Relaxed point defects in Ni3Ge2 (Pnma)

Each is one defect in a periodic cell, named by the atoms that it adds and removes. Nearby atoms may have rearranged, and its site needn't be the most stable one. Unless it was free, the lattice is the bulk crystal's, which may come from another functional.

One interstitial H atom (Ge16HNi24), relaxed in r2SCAN with the lattice free:
41
Lattice="0 -9.8783 0 6.6196 14.8174 -0.0612 -0.0708 -4.9392 7.6938" pbc="T T T"
Ge 3.705 1.182 0.765
Ge 3.705 6.226 0.765
Ni 1.644 -4.946 0.907
Ni 1.628 -2.453 0.887
Ni 1.628 -0.018 0.887
Ni 1.644 2.475 0.907
Ni 6.047 6.175 0.986
Ge 5.994 8.643 0.988
Ni 6.047 11.111 0.986
Ge 6.015 3.704 1.051
Ni 2.659 -3.703 2.834
Ge 2.674 -1.236 2.806
Ni 4.886 0.005 2.833
Ni 2.659 1.232 2.834
Ge 2.702 3.704 2.772
Ni 4.886 7.402 2.833
Ni 4.919 2.464 2.887
Ni 4.919 4.943 2.887
Ge 0.372 -8.678 3.171
Ge 0.372 -3.671 3.171
Ge 6.379 8.643 4.176
Ge 6.217 3.704 4.486
Ni 1.687 -7.425 4.81
Ni 1.687 -4.924 4.81
Ni 1.689 -2.46 4.809
Ni 4.01 -1.236 4.839
Ni 1.689 -0.012 4.809
Ni 3.915 3.704 4.833
Ge 3.905 -3.698 4.875
Ge 3.905 1.227 4.875
H 5.436 -1.236 5.948
Ni 0.437 -6.175 6.614
Ni 0.486 -11.114 6.676
Ge 0.553 -8.644 6.651
Ge 0.553 -3.705 6.651
Ni 4.9 2.46 6.756
Ni 4.9 4.947 6.756
Ge 2.799 -6.175 6.893
Ni 4.824 -2.49 6.861
Ge 2.784 -1.236 6.904
Ni 4.824 0.019 6.861
